Relaxed structures from a DFT study of gaseous CF3CH2CHF2; name: 1,1,1,3,3-pentafluoropropane

They can include metastable forms and fragments. An ion may have rearranged or come apart. Learned potentials proposed many of the starting structures.

The neutral form of the molecule with SMILES FC(F)CC(F)(F)F (3 C, 5 F and 3 H atoms, singlet), relaxed in ωB97X-D3(BJ):
11
pbc="F F F"
F 1.235 1.459 0.715
C 1.218 0.138 0.392
F 2.403 -0.147 -0.221
C 0.094 -0.16 -0.58
C -1.284 -0.065 0.039
F -1.602 1.184 0.406
F -1.383 -0.844 1.135
F -2.219 -0.48 -0.834
H 1.167 -0.438 1.32
H 0.217 -1.18 -0.949
H 0.152 0.532 -1.422

The cation of the molecule with SMILES FC(F)CC(F)(F)F (3 C, 5 F and 3 H atoms, charge +1, doublet), relaxed in ωB97X-D3(BJ):
11
pbc="F F F"
F 1.25 1.467 0.726
C 1.367 0.215 0.494
F 2.424 -0.105 -0.154
C -0.023 -0.211 -0.723
C -1.331 -0.068 0.054
F -1.566 1.186 0.401
F -1.318 -0.833 1.146
F -2.268 -0.495 -0.786
H 1.029 -0.476 1.286
H 0.257 -1.234 -0.971
H 0.179 0.555 -1.473

The anion of the molecule with SMILES FC(F)CC(F)(F)F (3 C, 5 F and 3 H atoms, charge -1, doublet), relaxed in ωB97X-D3(BJ):
11
pbc="F F F"
F -0.412 2.563 -0.138
C 1.201 -0.347 -0.77
F 1.602 0.171 -1.994
C -0.173 -0.059 -0.42
C -0.62 -0.663 0.84
F 0.171 -0.35 1.907
F -0.674 -2.053 0.874
F -1.886 -0.292 1.182
H 1.997 -0.228 -0.036
H -0.891 -0.286 -1.212
H -0.315 1.544 -0.234

The neutral form of the molecule with SMILES F[CH]CC(F)(F)F (3 C, 4 F and 3 H atoms, doublet), relaxed in ωB97X-D3(BJ):
10
pbc="F F F"
F 2.112 -0.525 -0.617
C 1.339 0.503 -0.234
C 0.177 0.158 0.62
C -1.028 -0.357 -0.157
F -0.74 -1.464 -0.857
F -2.044 -0.654 0.674
F -1.481 0.564 -1.029
H 1.369 1.348 -0.912
H -0.157 1.043 1.168
H 0.454 -0.615 1.342

The cation of the molecule with SMILES F[CH]CC(F)(F)F (3 C, 4 F and 3 H atoms, charge +1, singlet), relaxed in ωB97X-D3(BJ):
10
pbc="F F F"
F 2.455 0.202 -0.02
C 1.258 0.374 -0.336
C 0.205 -0.01 0.573
C -1.116 -0.319 -0.167
F -0.952 -1.403 -0.925
F -2.079 -0.523 0.708
F -1.428 0.713 -0.958
H 1.102 0.853 -1.31
H 0.04 0.912 1.173
H 0.516 -0.799 1.263

The anion of the molecule with SMILES F[CH]CC(F)(F)F (3 C, 4 F and 3 H atoms, charge -1, singlet), relaxed in ωB97X-D3(BJ):
10
pbc="F F F"
F 1.812 -1.243 0.517
C 1.492 0.048 -0.146
C 0.091 0.372 0.34
C -1.027 -0.214 -0.492
F -1.098 0.285 -1.745
F -0.979 -1.555 -0.612
F -2.26 0.056 0.067
H 2.145 0.748 0.404
H -0.121 0.046 1.377
H -0.056 1.458 0.29

The neutral form of the molecule with SMILES FC(F)[CH]C(F)(F)F (3 C, 5 F and 2 H atoms, doublet), relaxed in ωB97X-D3(BJ):
10
pbc="F F F"
F -1.346 -0.946 1.451
C -1.177 0.061 0.539
F -2.377 0.239 -0.082
C -0.155 -0.337 -0.465
C 1.244 0.158 -0.366
F 1.924 -0.464 0.62
F 1.285 1.478 -0.093
F 1.915 -0.048 -1.508
H -0.928 0.974 1.084
H -0.383 -1.116 -1.181

The cation of the molecule with SMILES FC(F)[CH]C(F)(F)F (3 C, 5 F and 2 H atoms, charge +1, singlet), relaxed in ωB97X-D3(BJ):
10
pbc="F F F"
F -1.245 -1.413 -0.34
C -0.99 -0.4 0.498
F -1.663 0.695 0.094
C 0.542 -0.075 0.409
C 0.8 0.506 -0.947
F 0.892 0.829 1.341
F 1.122 1.694 -1.103
F 0.674 -0.173 -1.982
H -1.249 -0.653 1.53
H 1.117 -1.009 0.5

The anion of the molecule with SMILES FC(F)[CH]C(F)(F)F (3 C, 5 F and 2 H atoms, charge -1, singlet), relaxed in ωB97X-D3(BJ):
10
pbc="F F F"
F 1.908 -1.116 0.448
C 1.195 0.13 0.295
F 2.263 0.963 -0.11
C 0.089 0.119 -0.608
C -1.238 -0.011 -0.09
F -2.214 0.326 -1
F -1.683 -1.299 0.323
F -1.493 0.734 1.038
H 0.936 0.423 1.313
H 0.239 -0.27 -1.608

The neutral form of the molecule with SMILES F[C](F)CC(F)F (3 C, 4 F and 3 H atoms, doublet), relaxed in ωB97X-D3(BJ):
10
pbc="F F F"
F 2.187 1.235 -0.391
C 1.386 0.207 -0.117
F 1.738 -0.854 -0.85
C -0.075 0.529 -0.14
C -0.921 -0.616 0.38
F -0.693 -0.801 1.71
F -2.238 -0.295 0.232
H -0.259 1.41 0.477
H -0.384 0.751 -1.17
H -0.742 -1.567 -0.129

The cation of the molecule with SMILES F[C](F)CC(F)F (3 C, 4 F and 3 H atoms, charge +1, singlet), relaxed in ωB97X-D3(BJ):
10
pbc="F F F"
F 1.698 1.168 -0.782
C 1.278 0.09 -0.312
F 1.813 -0.931 -0.793
C 0.205 0.025 0.672
C -1.151 -0.086 -0.119
F -1.259 0.983 -0.926
F -1.114 -1.199 -0.871
H 0.324 -0.87 1.286
H 0.192 0.944 1.261
H -1.986 -0.125 0.584

The anion of the molecule with SMILES F[C](F)CC(F)F (3 C, 4 F and 3 H atoms, charge -1, singlet), relaxed in ωB97X-D3(BJ):
10
pbc="F F F"
F 1.784 0.806 -1.604
C 1.146 -0.268 -0.877
F 0.264 -0.808 -1.914
C 0.14 0.502 -0.008
C -0.665 -0.451 0.83
F -0.005 -0.809 1.982
F -1.852 0.131 1.264
H 0.679 1.185 0.655
H -0.56 1.081 -0.632
H -0.932 -1.369 0.303
